Relaxed structures from a DFT study of a Si dangling bond (backed by two Si and one Ge, a model of the Pb1 centre) near the interface of SiO2 on Si0.75Ge0.25(001) strained to Si

They can include metastable forms and reference structures, such as a clean host or a free molecule. Learned potentials proposed many of the starting structures, and made any amorphous part.

A reaction's end (FGe20H5O69Si113), relaxed in r2SCAN:
208
Lattice="10.8886 0 0 0 10.8886 0 0.5327 0.1803 30.2467" pbc="T T T"
O 8.332 2.715 0.246
O 2.819 8.204 0.15
Si 4.409 4.121 0.633
Si 1.661 7.108 0.592
Si 3.941 9.326 0.625
Si 1.285 1.29 0.706
Si 9.148 9.11 0.745
Si 7.254 1.571 0.76
Si 9.446 3.786 0.834
Si 7.456 7.386 0.757
Si 2.817 5.421 1.842
Si 5.584 8.211 1.94
Si 2.83 0.048 1.964
Si 8.324 5.531 1.964
Si 0.1 8.209 1.964
Si 5.687 2.776 2.051
Si 8.295 10.856 2.094
Si 0.05 2.614 2.176
Si 4.218 1.41 3.321
Si 1.504 4.078 3.315
Si 4.206 6.782 3.256
Si 1.474 9.561 3.339
Si 7.002 4.158 3.395
Si 9.703 6.812 3.373
Si 6.854 9.558 3.406
Si 9.616 1.285 3.518
Si 2.878 2.766 4.707
Ge 5.535 5.453 4.741
Si 2.872 8.178 4.651
Si 8.299 8.193 4.708
Ge 5.51 0.029 4.787
Si 8.312 2.763 4.779
Ge 0.142 5.417 4.758
Ge 0.128 10.826 4.838
Ge 1.523 1.401 6.148
Ge 1.537 6.84 6.128
Ge 6.946 6.847 6.143
Si 4.155 9.507 6.138
Ge 6.931 1.417 6.175
Si 4.192 4.084 6.154
Si 9.663 4.066 6.178
Si 9.612 9.483 6.188
Si 5.547 2.763 7.55
Si 8.302 5.437 7.522
Si 2.869 5.451 7.538
Si 5.544 8.2 7.526
Si 11.004 8.158 7.531
Si 2.845 10.879 7.532
Si 8.293 10.892 7.543
Si 11.016 2.729 7.554
Si 4.186 1.386 8.874
Si 9.639 1.375 8.914
Si 1.513 4.072 8.891
Si 6.946 4.09 8.901
Si 4.204 6.835 8.907
Si 9.65 6.798 8.883
Si 1.477 9.519 8.888
Si 6.916 9.541 8.893
Si 8.292 8.17 10.223
Si 2.88 2.744 10.272
Si 8.3 2.751 10.29
Ge 5.567 5.444 10.294
Ge 11 5.403 10.269
Si 2.849 8.202 10.274
Ge 5.527 10.914 10.273
Ge 10.992 10.863 10.296
Ge 1.529 1.375 11.681
Ge 6.897 1.421 11.705
Si 4.212 4.073 11.7
Si 9.65 4.069 11.706
Ge 1.511 6.789 11.67
Ge 6.972 6.837 11.699
Si 9.592 9.48 11.652
Si 4.164 9.568 11.682
Si 11.033 2.724 13.05
Si 10.928 8.093 13
Si 5.553 8.24 13.003
Si 8.228 10.837 13.003
Si 2.901 5.435 13.08
Si 8.326 5.435 13.1
Si 2.853 10.903 13.131
Si 5.54 2.788 13.159
Si 9.613 1.306 14.277
Si 1.411 9.419 14.3
Si 1.538 4.056 14.421
Si 4.263 6.89 14.38
Si 6.876 9.536 14.434
Si 4.189 1.419 14.546
Si 6.966 4.146 14.513
Si 9.637 6.803 14.504
Si 10.9 10.737 15.582
Si 8.362 2.672 15.726
Si 2.796 8.164 15.702
Ge 11.068 5.413 15.839
Si 8.267 8.229 15.808
Si 3.039 2.972 15.923
Ge 5.763 5.75 15.859
Ge 5.572 10.923 15.91
O 1.141 0.803 16.299
Si 10.137 3.556 16.975
Si 4.193 4.604 17.082
Si 1.805 6.582 17.125
Si 3.947 9.617 17.098
Si 9.415 9.768 17.099
Si 7.288 1.169 17.164
Si 0.875 1.937 17.422
O 2.369 2.579 17.431
Ge 6.938 7.195 17.502
O 3.009 5.601 17.65
O 8.365 10.916 17.653
H 3.025 10.535 17.821
O 4.966 3.942 18.35
O 1.1 7.232 18.438
O 10.004 8.998 18.423
O 6.787 2.014 18.466
F 9.838 3.851 18.535
Si 5.336 8.574 18.609
O 0.349 1.197 18.759
Si 6.287 3.414 19.11
O 7.475 4.515 19.113
O 9.576 6.458 19.178
Si 10.63 7.696 19.173
Si 8.005 6.037 19.375
O 5.932 9.869 19.45
O 4.758 7.541 19.757
Si 10.93 1.25 20.345
O 5.835 3.132 20.619
O 9.338 1.186 20.7
O 11.046 8.154 20.666
O 0.675 2.618 20.887
O 4.648 0.803 21.018
O 7.76 6.321 20.97
Si 5.643 10.424 20.951
O 0.708 10.795 20.979
O 3.254 2.981 21.257
Si 4.57 7.68 21.367
Si 4.712 2.356 21.477
O 1.594 4.988 21.621
Si 10.938 9.457 21.62
O 7.044 10.912 21.562
O 3.044 7.287 21.725
Si 8.6 0.274 21.832
Si 1.774 3.367 21.791
O 4.946 9.207 21.776
O 9.357 9.732 21.871
O 5.526 6.674 22.185
Si 7.023 6.113 22.404
Si 2.332 6.089 22.547
O 6.996 4.556 22.871
O 5.213 2.533 23.009
O 0.789 9.178 23.02
O 8.738 0.998 23.263
O 1.494 2.858 23.297
O 3.474 5.261 23.343
O 7.702 6.975 23.598
O 1.34 6.702 23.658
Si 6.209 3.51 23.838
H 1.953 3.265 24.039
Si 0.664 8.07 24.186
O 10.016 7.754 24.483
Si 8.098 1.22 24.722
O 7.209 2.573 24.693
O 5.343 4.379 24.897
Si 3.923 5.136 24.881
Si 8.58 7.226 24.933
O 7.2 10.807 25.135
O 2.751 4.222 25.543
O 1.357 8.611 25.523
O 4.045 6.592 25.556
O 9.331 1.443 25.744
O 8.722 5.821 25.744
O 7.955 8.371 25.904
O 5.439 8.847 25.946
Si 6.888 9.569 26.144
H 2.819 10.604 26.071
O 0.76 2.705 26.389
Si 4.545 7.679 26.65
Si 2.142 9.446 26.662
Si 2.037 3.583 26.844
Si 10.158 2.247 26.869
O 9.355 3.619 27.214
Si 8.97 5.198 27.219
O 3.252 8.419 27.291
O 3.119 2.633 27.573
O 6.932 10.202 27.643
O 5.289 4.171 27.652
O 1.634 4.8 27.817
O 5.405 6.852 27.759
O 1.091 9.972 27.779
O 10.184 6.041 27.918
O 5.375 1.463 27.968
O 10.35 1.205 28.103
O 7.605 5.374 28.061
Si 4.571 2.836 28.249
Si 6.022 5.463 28.329
Si 6.159 0.249 28.715
Si 0.581 5.549 28.783
Si 11.023 10.784 28.799
O 9.915 9.764 29.413
O 1.378 6.756 29.506
O 5.109 10.209 29.53
H 7.703 7.336 29.569
O 7.226 0.95 29.699
O 4.423 3.13 29.837
O 10.918 4.475 29.849
O 5.764 5.382 29.935
H 2.338 2.423 29.969
O 0.964 0.357 30.103

A reaction's end (FGe20H7O69Si113), relaxed in HSE06:
210
Lattice="10.8886 0 0 0 10.8886 0 0.5327 0.1803 30.2467" pbc="T T T"
O 2.827 8.202 0.172
O 8.33 2.721 0.274
Si 1.67 7.107 0.609
Si 3.945 9.325 0.642
Si 1.292 1.289 0.724
Si 4.423 4.127 0.653
Si 7.258 1.575 0.78
Si 7.47 7.389 0.778
Si 9.161 9.116 0.758
Si 9.447 3.789 0.853
Si 2.83 5.427 1.855
Si 5.593 8.211 1.948
Si 2.828 0.039 1.98
Si 8.329 5.533 1.982
Si 0.107 8.208 1.974
Si 5.69 2.774 2.067
Si 8.302 10.857 2.102
Si 0.058 2.618 2.184
Si 4.216 1.409 3.327
Si 1.513 4.081 3.318
Si 4.214 6.787 3.263
Si 1.477 9.557 3.349
Si 7.006 4.159 3.403
Si 9.708 6.815 3.38
Si 6.861 9.559 3.408
Si 9.622 1.287 3.521
Si 2.881 2.768 4.707
Ge 5.538 5.454 4.744
Si 2.878 8.179 4.651
Si 8.303 8.195 4.705
Ge 5.512 0.029 4.784
Si 8.318 2.763 4.775
Ge 0.148 5.417 4.756
Ge 0.129 10.826 4.84
Ge 1.524 1.405 6.146
Ge 1.542 6.842 6.123
Ge 6.95 6.848 6.14
Si 4.158 9.507 6.133
Ge 6.934 1.418 6.167
Si 4.193 4.086 6.151
Si 9.667 4.065 6.17
Si 9.611 9.483 6.185
Si 11.014 2.734 7.548
Si 5.549 2.764 7.538
Si 8.307 5.432 7.508
Si 2.871 5.453 7.531
Si 5.544 8.202 7.517
Si 11.005 8.159 7.518
Si 2.848 10.878 7.52
Si 8.293 10.893 7.534
Si 4.187 1.387 8.854
Si 9.635 1.378 8.9
Si 1.512 4.078 8.877
Si 6.95 4.089 8.883
Si 4.202 6.84 8.895
Si 9.654 6.793 8.862
Si 1.476 9.52 8.869
Si 6.915 9.542 8.878
Si 2.878 2.744 10.242
Si 8.294 8.163 10.189
Si 8.295 2.751 10.273
Ge 5.569 5.444 10.268
Ge 11.005 5.412 10.258
Si 2.845 8.208 10.255
Ge 5.524 10.916 10.254
Ge 10.991 10.865 10.273
Si 9.591 9.47 11.612
Ge 1.531 1.378 11.651
Ge 6.89 1.421 11.689
Si 4.208 4.072 11.663
Si 9.65 4.067 11.68
Ge 1.511 6.806 11.662
Ge 6.972 6.841 11.668
Si 4.154 9.576 11.661
Si 11.031 2.718 13.016
Si 2.91 5.436 13.042
Si 10.93 8.124 12.991
Si 5.544 8.24 12.964
Si 8.223 10.809 12.954
Si 5.516 2.788 13.13
Si 8.327 5.438 13.061
Si 2.849 10.915 13.11
Si 9.616 1.264 14.209
Si 4.269 6.887 14.343
Si 1.413 9.454 14.302
Si 1.539 4.065 14.368
Si 6.96 4.139 14.45
Si 6.858 9.532 14.394
Si 4.164 1.431 14.536
Si 9.632 6.811 14.461
Si 8.348 2.628 15.599
Si 10.885 10.752 15.597
Si 2.802 8.16 15.657
Ge 11.068 5.415 15.771
Ge 5.774 5.739 15.816
Si 8.237 8.214 15.763
Si 2.997 2.99 15.91
Ge 5.557 10.919 15.873
O 1.017 0.862 16.387
Si 10.02 3.604 16.875
Si 4.189 4.617 17.046
Si 7.28 1.18 17.094
Si 1.797 6.585 17.07
Si 3.951 9.6 17.068
Si 9.365 9.749 17.055
O 2.286 2.652 17.395
Si 0.776 2.053 17.461
Ge 6.934 7.183 17.49
O 3.034 5.653 17.591
O 8.342 10.921 17.599
H 3.018 10.522 17.77
H 9.415 3.975 18.159
O 4.998 4.004 18.319
O 1.071 7.292 18.347
O 6.795 2.055 18.382
O 9.888 8.94 18.391
Si 5.32 8.563 18.608
O 11.2 1.362 18.841
Si 6.288 3.42 19.08
F 0.804 4.529 19.112
Si 10.611 7.691 19.12
O 7.511 4.492 19.172
O 9.635 6.356 19.185
H 10.923 5.012 19.321
Si 8.012 6.031 19.377
O 5.898 9.853 19.462
O 4.736 7.529 19.747
Si 10.893 1.251 20.412
O 5.802 3.094 20.567
O 11.024 8.13 20.613
O 9.295 1.151 20.73
O 0.669 10.749 20.929
O 4.632 0.787 21.039
O 7.789 6.353 20.965
Si 5.606 10.396 20.965
O 0.608 2.541 21.13
O 3.227 2.962 21.253
Si 4.548 7.653 21.356
Si 4.692 2.348 21.461
Si 10.912 9.418 21.583
O 7.013 10.848 21.592
O 3.04 7.202 21.713
Si 8.57 0.213 21.844
O 1.55 4.917 21.809
O 4.877 9.189 21.77
O 9.334 9.676 21.845
Si 1.784 3.3 21.915
O 5.554 6.697 22.17
Si 7.045 6.135 22.398
Si 2.349 6.057 22.622
O 6.999 4.576 22.85
O 5.219 2.559 22.978
O 0.776 9.141 22.971
O 8.743 0.905 23.283
O 1.668 2.744 23.421
O 3.527 5.264 23.391
O 7.738 6.978 23.595
O 1.407 6.731 23.737
Si 6.226 3.515 23.811
H 2.106 3.204 24.141
Si 0.683 8.096 24.194
O 10.046 7.753 24.508
O 7.24 2.569 24.63
Si 8.107 1.21 24.725
O 5.383 4.353 24.91
Si 3.97 5.121 24.924
Si 8.6 7.24 24.94
O 7.189 10.831 25.183
O 1.366 8.725 25.493
O 2.792 4.219 25.587
O 4.101 6.572 25.595
O 9.343 1.466 25.733
O 8.732 5.842 25.76
O 7.967 8.395 25.892
O 5.452 8.845 25.986
H 2.873 10.647 26.14
Si 6.894 9.578 26.172
O 0.773 2.716 26.412
Si 4.557 7.678 26.682
Si 2.161 9.482 26.675
Si 10.166 2.256 26.868
Si 2.049 3.587 26.875
O 9.361 3.628 27.21
Si 8.976 5.206 27.227
O 3.241 8.41 27.277
O 3.124 2.639 27.611
O 5.294 4.178 27.677
O 6.934 10.202 27.673
O 1.634 4.804 27.837
O 5.403 6.86 27.806
O 1.105 9.985 27.794
O 10.188 6.04 27.935
O 5.381 1.471 27.995
O 10.345 1.2 28.09
O 7.608 5.381 28.062
Si 4.579 2.844 28.275
Si 6.031 5.467 28.353
Si 6.162 0.255 28.739
Si 0.582 5.55 28.803
Si 11.026 10.793 28.803
O 9.93 9.769 29.427
O 1.384 6.749 29.529
H 7.727 7.328 29.591
O 5.111 10.219 29.556
O 7.225 0.956 29.722
O 4.43 3.144 29.858
O 10.913 4.483 29.868
H 2.384 2.417 30.007
O 5.789 5.377 29.958
O 0.958 0.386 30.102

A reaction's end (FGe20H7O69Si113), relaxed in HSE06:
210
Lattice="10.8886 0 0 0 10.8886 0 0.5327 0.1803 30.2467" pbc="T T T"
O 2.823 8.2 0.174
O 8.324 2.721 0.27
Si 4.42 4.121 0.642
Si 1.668 7.103 0.605
Si 3.942 9.322 0.645
Si 1.292 1.28 0.717
Si 7.255 1.569 0.774
Si 9.44 3.789 0.85
Si 7.464 7.388 0.778
Si 9.157 9.113 0.759
Si 2.83 5.425 1.85
Si 2.827 0.04 1.98
Si 8.322 5.532 1.982
Si 0.104 8.205 1.972
Si 5.589 8.211 1.951
Si 5.685 2.77 2.06
Si 8.3 10.858 2.101
Si 0.055 2.615 2.175
Si 4.213 1.411 3.326
Si 1.51 4.08 3.311
Si 4.208 6.788 3.262
Si 1.471 9.558 3.347
Si 6.998 4.159 3.4
Si 9.702 6.816 3.378
Si 6.857 9.561 3.407
Si 9.618 1.292 3.519
Si 2.878 2.772 4.705
Ge 5.533 5.457 4.743
Si 2.873 8.183 4.651
Si 8.299 8.2 4.705
Ge 5.509 0.033 4.783
Si 8.314 2.77 4.775
Ge 0.146 5.419 4.75
Ge 0.125 10.831 4.838
Ge 1.52 1.41 6.143
Ge 1.534 6.847 6.12
Ge 6.944 6.855 6.138
Si 4.153 9.514 6.133
Ge 6.927 1.425 6.165
Si 4.186 4.091 6.151
Si 9.664 4.075 6.17
Si 9.605 9.492 6.184
Si 11.012 2.741 7.545
Si 5.545 2.772 7.537
Si 8.305 5.447 7.509
Si 2.864 5.461 7.529
Si 5.54 8.211 7.516
Si 10.999 8.168 7.517
Si 2.845 10.888 7.522
Si 8.286 10.902 7.533
Si 4.181 1.4 8.859
Si 9.629 1.389 8.896
Si 1.507 4.087 8.878
Si 6.949 4.098 8.878
Si 4.195 6.849 8.89
Si 9.643 6.816 8.869
Si 1.472 9.528 8.867
Si 6.907 9.555 8.88
Si 8.286 8.191 10.205
Si 2.875 2.76 10.25
Si 8.294 2.763 10.274
Ge 10.992 5.423 10.251
Ge 5.568 5.454 10.256
Si 2.841 8.217 10.255
Ge 5.519 10.931 10.26
Ge 10.984 10.875 10.264
Ge 1.513 1.391 11.643
Si 9.584 9.508 11.63
Ge 6.891 1.436 11.693
Si 4.22 4.088 11.664
Si 9.639 4.089 11.684
Ge 1.501 6.81 11.652
Ge 6.957 6.852 11.662
Si 4.146 9.59 11.662
Si 11.027 2.742 13.014
Si 2.915 5.453 13.031
Si 10.917 8.127 12.975
Si 5.54 8.254 12.963
Si 8.23 10.86 12.993
Si 5.53 2.805 13.138
Si 8.304 5.455 13.065
Si 2.826 10.927 13.101
Si 9.602 1.355 14.266
Si 4.241 6.92 14.341
Si 1.381 9.464 14.284
Si 1.568 4.059 14.352
Si 6.869 9.532 14.392
Si 4.161 1.437 14.51
Si 6.952 4.171 14.485
Si 9.61 6.831 14.452
Si 10.859 10.772 15.574
Si 8.354 2.722 15.721
Ge 11.086 5.433 15.699
Si 2.779 8.201 15.662
Ge 5.726 5.768 15.815
Si 8.237 8.227 15.794
Ge 5.538 10.911 15.832
Si 3.028 2.988 15.911
O 1.09 0.804 16.338
Si 10.178 3.624 16.911
Si 1.75 6.619 17.041
Si 7.199 1.2 17.077
Si 4.145 4.655 17.063
Si 3.942 9.629 17.077
Si 9.346 9.803 17.071
Si 0.862 1.955 17.447
O 2.354 2.592 17.406
Ge 6.891 7.182 17.476
O 2.945 5.647 17.588
O 8.271 10.945 17.592
H 3.026 10.563 17.781
O 6.54 2.047 18.307
O 1 7.272 18.321
O 4.91 4.104 18.386
F 10.041 4.234 18.4
O 9.953 9.077 18.41
Si 5.312 8.573 18.605
H 8.969 1.92 18.731
O 0.402 1.231 18.816
H 8.898 2.627 18.921
O 7.487 4.474 19.047
Si 6.219 3.449 19.053
Si 10.582 7.758 19.125
O 9.493 6.567 19.181
Si 7.965 6.022 19.342
O 5.933 9.849 19.446
O 4.728 7.552 19.758
Si 10.994 1.226 20.404
O 5.838 3.13 20.575
O 11.086 8.176 20.602
O 9.418 1.126 20.801
O 7.716 6.252 20.941
O 4.709 0.791 21.023
O 0.703 2.599 20.959
Si 5.678 10.397 20.953
O 0.784 10.768 21.004
O 3.282 2.953 21.269
Si 4.569 7.677 21.371
Si 4.748 2.345 21.465
Si 10.999 9.426 21.617
O 7.102 10.831 21.551
O 1.626 4.96 21.67
Si 1.819 3.345 21.838
O 3.055 7.269 21.751
O 4.952 9.201 21.779
Si 8.644 0.2 21.883
O 9.424 9.676 21.913
O 5.539 6.687 22.188
Si 7.024 6.101 22.398
Si 2.36 6.071 22.583
O 6.99 4.558 22.893
O 5.26 2.518 22.99
O 0.854 9.115 23.003
O 8.738 0.917 23.314
O 1.571 2.825 23.342
O 3.512 5.254 23.37
O 7.74 6.962 23.572
O 1.369 6.669 23.702
Si 6.223 3.494 23.847
H 2.002 3.254 24.085
Si 0.689 8.046 24.196
O 10.037 7.748 24.482
O 7.235 2.564 24.689
Si 8.099 1.202 24.756
O 5.343 4.326 24.919
Si 3.941 5.113 24.907
Si 8.596 7.226 24.919
O 7.179 10.817 25.189
O 1.361 8.617 25.529
O 2.752 4.223 25.565
O 4.082 6.563 25.584
O 8.735 5.831 25.746
O 9.335 1.438 25.768
O 7.96 8.377 25.877
O 5.447 8.827 25.979
H 2.836 10.595 26.092
Si 6.888 9.557 26.17
O 0.772 2.697 26.409
Si 4.552 7.66 26.676
Si 2.148 9.437 26.673
Si 10.167 2.245 26.882
Si 2.045 3.576 26.864
O 9.368 3.623 27.211
Si 8.984 5.202 27.217
O 3.25 8.397 27.293
O 3.138 2.634 27.582
O 5.319 4.157 27.671
O 6.929 10.177 27.674
O 1.636 4.782 27.845
O 5.405 6.838 27.791
O 1.098 9.967 27.786
O 10.201 6.038 27.915
O 5.381 1.455 27.993
O 10.36 1.2 28.112
O 7.621 5.383 28.058
Si 4.585 2.833 28.264
Si 6.042 5.454 28.345
Si 6.163 0.24 28.737
Si 0.584 5.545 28.796
Si 11.032 10.779 28.806
O 9.928 9.761 29.428
O 1.387 6.744 29.522
H 7.719 7.33 29.592
O 5.112 10.212 29.56
O 7.228 0.946 29.716
O 4.42 3.141 29.846
O 10.901 4.49 29.865
O 5.794 5.367 29.95
H 2.373 2.403 29.989
O 0.973 0.356 30.106

A reaction's end (FGe20H5O69Si113), relaxed in HSE06:
208
Lattice="10.8886 0 0 0 10.8886 0 0.5327 0.1803 30.2467" pbc="T T T"
O 2.828 8.193 0.177
O 8.33 2.714 0.276
Si 4.418 4.128 0.642
Si 1.671 7.098 0.613
Si 3.947 9.316 0.647
Si 1.291 1.275 0.72
Si 7.255 1.566 0.776
Si 7.47 7.38 0.786
Si 9.16 9.11 0.763
Si 9.446 3.78 0.858
Si 2.83 5.421 1.861
Si 2.827 0.03 1.983
Si 8.329 5.524 1.99
Si 0.106 8.2 1.978
Si 5.593 8.203 1.957
Si 5.685 2.77 2.059
Si 8.299 10.852 2.106
Si 0.058 2.605 2.186
Si 4.216 1.404 3.327
Si 1.513 4.07 3.322
Si 4.214 6.78 3.272
Si 7.002 4.149 3.406
Si 9.708 6.808 3.386
Si 1.477 9.548 3.355
Si 6.861 9.552 3.416
Si 9.62 1.28 3.527
Si 2.883 2.76 4.713
Si 2.878 8.172 4.662
Si 8.304 8.189 4.714
Si 8.317 2.758 4.783
Ge 0.149 5.409 4.763
Ge 5.539 5.446 4.752
Ge 0.129 10.818 4.846
Ge 5.512 10.913 4.791
Ge 1.541 6.833 6.134
Ge 6.95 6.842 6.149
Si 4.159 9.502 6.144
Ge 1.526 1.396 6.152
Ge 6.934 1.412 6.178
Si 4.194 4.078 6.161
Si 9.666 4.061 6.181
Si 9.612 9.477 6.195
Si 2.872 5.445 7.542
Si 8.308 5.431 7.522
Si 5.546 8.196 7.528
Si 11.006 8.153 7.531
Si 2.85 10.873 7.534
Si 8.295 10.886 7.546
Si 11.017 2.725 7.555
Si 5.55 2.759 7.551
Si 4.189 1.382 8.871
Si 9.639 1.372 8.912
Si 1.515 4.067 8.889
Si 6.95 4.085 8.897
Si 4.205 6.832 8.906
Si 9.652 6.795 8.88
Si 1.479 9.513 8.884
Si 6.918 9.537 8.892
Si 8.294 8.166 10.216
Si 2.883 2.74 10.265
Si 8.301 2.747 10.284
Ge 5.571 5.441 10.286
Ge 11.003 5.402 10.264
Si 2.849 8.199 10.269
Ge 5.53 10.912 10.27
Ge 10.993 10.859 10.288
Si 9.593 9.477 11.643
Ge 1.531 1.371 11.67
Ge 6.899 1.419 11.703
Si 4.214 4.069 11.689
Si 9.649 4.067 11.696
Ge 1.512 6.787 11.667
Ge 6.972 6.836 11.691
Si 4.161 9.567 11.673
Si 11.033 2.722 13.031
Si 10.927 8.096 12.992
Si 5.548 8.239 12.99
Si 8.232 10.83 12.994
Si 5.537 2.786 13.15
Si 2.907 5.431 13.067
Si 8.325 5.433 13.087
Si 2.853 10.9 13.122
Si 9.619 1.305 14.258
Si 1.411 9.421 14.292
Si 1.539 4.051 14.397
Si 4.261 6.89 14.366
Si 6.871 9.532 14.418
Si 4.184 1.417 14.533
Si 6.963 4.147 14.496
Si 9.629 6.805 14.486
Si 10.895 10.737 15.569
Si 8.36 2.668 15.694
Si 2.797 8.163 15.688
Ge 11.07 5.414 15.801
Ge 5.762 5.753 15.845
Si 8.251 8.221 15.793
Si 3.028 2.97 15.906
Ge 5.569 10.919 15.892
O 1.124 0.783 16.32
Si 10.134 3.56 16.932
Si 7.285 1.173 17.137
Si 4.184 4.603 17.059
Si 1.798 6.579 17.102
Si 3.949 9.613 17.087
Si 9.399 9.764 17.068
Si 0.864 1.943 17.414
O 2.357 2.579 17.407
Ge 6.929 7.191 17.499
O 3 5.6 17.623
O 8.36 10.92 17.619
H 3.026 10.533 17.8
O 4.965 3.949 18.323
O 6.786 2.031 18.427
O 1.081 7.225 18.406
O 9.995 8.991 18.382
F 9.822 3.882 18.479
Si 5.329 8.576 18.61
O 0.334 1.245 18.768
Si 6.277 3.417 19.09
O 7.46 4.52 19.117
Si 10.621 7.703 19.147
O 9.564 6.472 19.181
Si 8 6.037 19.377
O 5.915 9.873 19.447
O 4.758 7.548 19.762
Si 10.919 1.275 20.351
O 5.813 3.12 20.59
O 11.05 8.182 20.628
O 9.331 1.206 20.714
O 0.662 2.634 20.91
Si 5.635 10.427 20.948
O 4.637 0.8 21.018
O 7.758 6.316 20.971
O 0.699 10.814 20.966
O 3.242 2.979 21.26
Si 4.576 7.686 21.371
Si 4.7 2.354 21.465
O 7.04 10.914 21.547
O 1.595 4.993 21.644
Si 10.932 9.472 21.592
O 3.056 7.282 21.728
Si 8.592 0.275 21.826
Si 1.77 3.373 21.806
O 4.942 9.215 21.777
O 9.352 9.737 21.839
O 5.543 6.699 22.195
Si 7.031 6.119 22.408
Si 2.336 6.099 22.559
O 6.979 4.565 22.875
O 5.213 2.536 22.989
O 0.774 9.187 22.993
O 8.727 0.968 23.27
O 1.502 2.859 23.309
O 3.471 5.274 23.361
O 7.733 6.965 23.599
O 1.343 6.729 23.657
Si 6.199 3.507 23.829
H 1.947 3.274 24.052
Si 0.666 8.098 24.174
O 10.028 7.778 24.501
Si 8.091 1.219 24.723
O 7.203 2.568 24.671
O 5.326 4.354 24.898
Si 3.919 5.13 24.893
Si 8.595 7.237 24.939
O 7.193 10.817 25.16
O 1.375 8.666 25.49
O 2.739 4.232 25.557
O 4.064 6.58 25.571
O 9.326 1.463 25.736
O 8.747 5.84 25.759
O 7.952 8.381 25.898
O 5.441 8.841 25.967
H 2.84 10.629 26.112
Si 6.884 9.572 26.158
O 0.763 2.701 26.404
Si 4.544 7.673 26.662
Si 2.147 9.46 26.663
Si 10.155 2.248 26.868
Si 2.035 3.583 26.857
O 9.361 3.625 27.216
Si 8.979 5.205 27.229
O 3.242 8.412 27.28
O 3.126 2.643 27.58
O 5.307 4.165 27.666
O 6.92 10.202 27.658
O 1.624 4.788 27.838
O 5.395 6.846 27.776
O 1.084 9.966 27.776
O 10.188 6.036 27.944
O 5.367 1.462 28.001
O 10.339 1.19 28.089
O 7.608 5.385 28.057
Si 4.573 2.842 28.263
Si 6.028 5.463 28.338
Si 6.157 0.247 28.736
Si 0.582 5.541 28.807
Si 11.022 10.781 28.797
O 9.927 9.762 29.432
O 1.391 6.736 29.532
H 7.726 7.318 29.6
O 5.117 10.208 29.562
O 7.226 0.949 29.716
O 4.413 3.153 29.845
O 10.914 4.477 29.876
O 5.779 5.379 29.944
H 2.384 2.407 30.009
O 0.968 0.371 30.088
